Relaxed structures from a DFT study of the aqueous equilibrium [In(H2O)6]³⁺ + CH4N2O ⇌ [In(CH4N2O)(H2O)5]³⁺ + H2O; ligand, in any protonation state: urea

They can include metastable forms and fragments. Learned potentials proposed many of the starting structures.

A dissolved species (1 C, 14 H, 1 In, 2 N and 6 O atoms, charge +3, singlet), relaxed in B3LYP-D4 in a continuum of water:
24
pbc="F F F"
In 0.321 -0.795 -0.112
N 0.474 3.521 -0.14
C -0.038 2.33 0.195
N -1.277 2.259 0.693
O 0.692 1.291 0.026
H -0.038 4.385 0.014
H 1.408 3.563 -0.534
H -1.836 3.096 0.832
H -1.638 1.362 1.012
O 2.035 -0.971 -1.474
O -1.431 -0.731 1.255
O 0.033 -2.972 -0.256
O -0.999 -0.445 -1.846
O 1.697 -1.146 1.565
H 2.696 -1.645 -1.232
H 1.781 -0.401 2.187
H -1.252 -1.012 2.171
H -1.669 -1.132 -2.014
H 0.298 -3.375 -1.103
H 1.804 -1.138 -2.405
H -2.214 -1.232 0.963
H -1.479 0.403 -1.824
H -0.873 -3.284 -0.078
H 1.506 -1.934 2.105

A dissolved species (1 C, 16 H, 1 In, 2 N and 7 O atoms, charge +3, singlet), relaxed in B3LYP-D4 in a continuum of water:
27
pbc="F F F"
In 0.269 -0.328 -0.671
N -1.284 1.001 2.187
C -0.048 1.44 1.923
N 0.542 2.297 2.766
O 0.601 1.078 0.881
H -1.729 0.333 1.559
H -1.777 1.296 3.025
H 0.076 2.628 3.606
H 1.479 2.628 2.557
O 2.403 -1.108 -0.768
O -1.176 1.206 -1.623
O -0.129 -1.622 -2.402
O 1.46 1.031 -2.058
O 0.551 -1.904 0.991
O -1.856 -0.952 -0.009
H 2.543 -1.932 -0.272
H 2.769 -1.256 -1.657
H -1.768 1.638 -0.982
H -1.755 0.852 -2.319
H 0.632 -2.155 -2.694
H -0.867 -2.245 -2.275
H 0.95 1.831 -2.275
H 2.317 1.341 -1.719
H 0.232 -2.797 0.774
H 0.118 -1.666 1.829
H -1.974 -1.88 0.257
H -2.579 -0.753 -0.629

A dissolved species (1 C, 16 H, 1 In, 2 N and 7 O atoms, charge +3, singlet), relaxed in B3LYP-D4 in a continuum of water:
27
pbc="F F F"
In 0.601 0.39 -0.327
N -1.612 -2.806 1.588
C -1.43 -1.594 1.047
N -2.478 -0.773 0.905
O -0.247 -1.267 0.689
H -0.813 -3.424 1.689
H -2.525 -3.12 1.904
H -2.349 0.151 0.498
H -3.409 -1.058 1.195
O 0.367 1.518 1.674
O 1.903 -0.886 -1.683
O 2.607 0.033 0.742
O 1.636 2.103 -1.219
O -0.648 -0.342 -2.134
O -1.264 1.73 -0.426
H 0.561 0.95 2.439
H 1.056 2.754 -1.652
H 2.598 -0.765 1.298
H -0.509 0.153 -2.959
H -1.239 2.514 0.15
H 2.722 -1.215 -1.277
H -1.534 2.04 -1.307
H 2.878 0.756 1.333
H 0.956 2.286 1.767
H 1.458 -1.656 -2.076
H -1.61 -0.347 -1.991
H 2.325 1.874 -1.867

A dissolved species (1 C, 16 H, 1 In, 2 N and 7 O atoms, charge +3, singlet), relaxed in B3LYP-D4 in a continuum of water:
27
pbc="F F F"
In 0.605 0.408 -0.24
N -1.651 -2.823 1.564
C -1.467 -1.601 1.048
N -2.515 -0.784 0.896
O -0.277 -1.26 0.72
H -0.85 -3.436 1.677
H -2.568 -3.146 1.857
H -2.376 0.148 0.507
H -3.45 -1.076 1.164
O 0.47 1.642 1.673
O 2.008 -0.822 -1.553
O 2.423 -0.091 1.112
O 1.675 2.073 -1.179
O -0.526 -0.29 -2.136
O -1.336 1.674 -0.368
H 1.234 1.422 2.233
H 1.156 2.891 -1.276
H 3.278 0.232 0.78
H -0.575 0.359 -2.859
H -1.398 2.505 0.133
H 2.629 -1.42 -1.104
H -1.646 1.881 -1.266
H 2.546 -1.041 1.277
H 0.495 2.608 1.561
H 1.522 -1.364 -2.197
H -1.445 -0.56 -1.963
H 2.04 1.871 -2.06

A dissolved species with 12 outer waters (1 C, 38 H, 1 In, 2 N and 18 O atoms, charge +3, singlet), relaxed in B3LYP-D4 in a continuum of water:
60
pbc="F F F"
In 0.124 0.35 0.179
N 0.125 4.057 1.301
C -0.495 3.402 0.313
N -1.729 3.745 -0.067
O 0.113 2.444 -0.288
H -0.305 4.856 1.757
H 1.084 3.789 1.535
H -2.213 4.532 0.355
H -2.159 3.232 -0.844
O 1.653 0.218 -1.377
O -1.574 0.585 1.56
O 0.371 -1.804 0.584
O -1.43 -0.112 -1.351
O 1.478 0.688 1.882
H 2.54 -0.129 -1.072
H 2.004 1.549 1.872
H -1.312 0.44 2.512
H -2.172 -0.59 -0.896
H 0.639 -2.341 -0.219
H 1.344 -0.339 -2.135
H -2.305 -0.037 1.321
H -1.843 0.721 -1.741
H -0.422 -2.284 0.955
H 2.119 -0.061 1.989
O 0.94 -3.321 -1.524
H 0.772 -2.703 -2.277
H 1.853 -3.631 -1.623
O 0.296 -1.284 -3.179
H 0.179 -1.172 -4.134
H -0.513 -0.934 -2.744
O 2.818 2.935 1.791
H 3.32 3.141 2.595
H 3.495 2.735 1.089
O -1.18 -4.95 -0.789
H -0.886 -5.853 -0.596
H -0.378 -4.479 -1.117
O 4.577 2.179 -0.106
H 4.401 2.572 -0.975
H 4.415 1.215 -0.223
O 2.866 -1.611 1.851
H 2.022 -2.015 1.558
H 3.189 -2.137 2.599
O -0.425 0.436 3.952
H 0.406 0.518 3.437
H -0.372 -0.43 4.385
O 3.99 -0.532 -0.38
H 4.584 -1.116 -0.877
H 3.742 -1.019 0.442
O -3.204 -1.213 0.379
H -2.837 -2.068 0.716
H -4.167 -1.31 0.337
O -2.559 2.062 -2.321
H -2.13 2.395 -3.125
H -3.502 1.889 -2.574
O -1.747 -3.295 1.255
H -1.591 -4.013 0.584
H -1.837 -3.728 2.117
O -5.157 1.579 -2.988
H -5.274 0.731 -3.446
H -5.743 1.521 -2.216

A dissolved species with 12 outer waters (1 C, 40 H, 1 In, 2 N and 19 O atoms, charge +3, singlet), relaxed in B3LYP-D4 in a continuum of water:
63
pbc="F F F"
In 0.475 0.422 0.093
N -1.711 -2.935 1.759
C -1.492 -1.655 1.431
N -2.454 -0.741 1.615
O -0.347 -1.345 0.957
H -0.966 -3.612 1.579
H -2.602 -3.24 2.137
H -2.292 0.223 1.32
H -3.367 -1.01 1.967
O 0.962 1.297 2.135
O 1.54 -0.82 -1.57
O 2.551 -0.431 0.839
O 1.551 2.101 -0.76
O -1.111 0.075 -1.492
O -1.339 1.764 0.565
H 0.83 0.631 2.864
H 1.126 2.998 -0.627
H 2.429 -1.24 1.411
H -1.06 0.575 -2.343
H -1.137 2.472 1.229
H 2.435 -0.947 -1.211
H -1.641 2.248 -0.245
H 2.954 0.231 1.422
H 0.503 2.136 2.374
H 1.16 -1.75 -1.638
H -1.397 -0.849 -1.683
H 1.71 1.984 -1.733
O -1.842 3.327 -1.615
H -2.7 3.73 -1.818
H -1.562 2.84 -2.427
O 0.684 -0.698 3.908
H 1.111 -0.58 4.769
H 1.19 -1.418 3.463
O -2.051 -2.485 -1.855
H -2.636 -2.754 -1.128
H -2.542 -2.684 -2.667
O 0.56 -3.27 -1.605
H -0.403 -3.117 -1.744
H 0.863 -3.845 -2.349
O 2.126 -2.56 2.42
H 1.653 -3.26 1.898
H 2.913 -2.986 2.792
O 0.318 4.43 -0.377
H -0.506 4.224 -0.883
H 0.699 5.223 -0.783
O -0.871 1.734 -3.622
H 0.109 1.662 -3.722
H -1.255 1.568 -4.496
O -0.357 3.662 2.206
H -0.081 4.197 1.431
H -0.864 4.246 2.819
O -1.767 5.27 3.926
H -1.313 5.408 4.772
H -2.631 4.902 4.172
O 0.738 -4.332 0.911
H 1.026 -5.256 0.876
H 0.718 -4.015 -0.028
O 1.786 1.301 -3.324
H 2.565 1.374 -3.897
H 1.788 0.39 -2.954
O 1.383 -4.889 -3.66
H 2.072 -5.52 -3.398
H 1.768 -4.402 -4.406
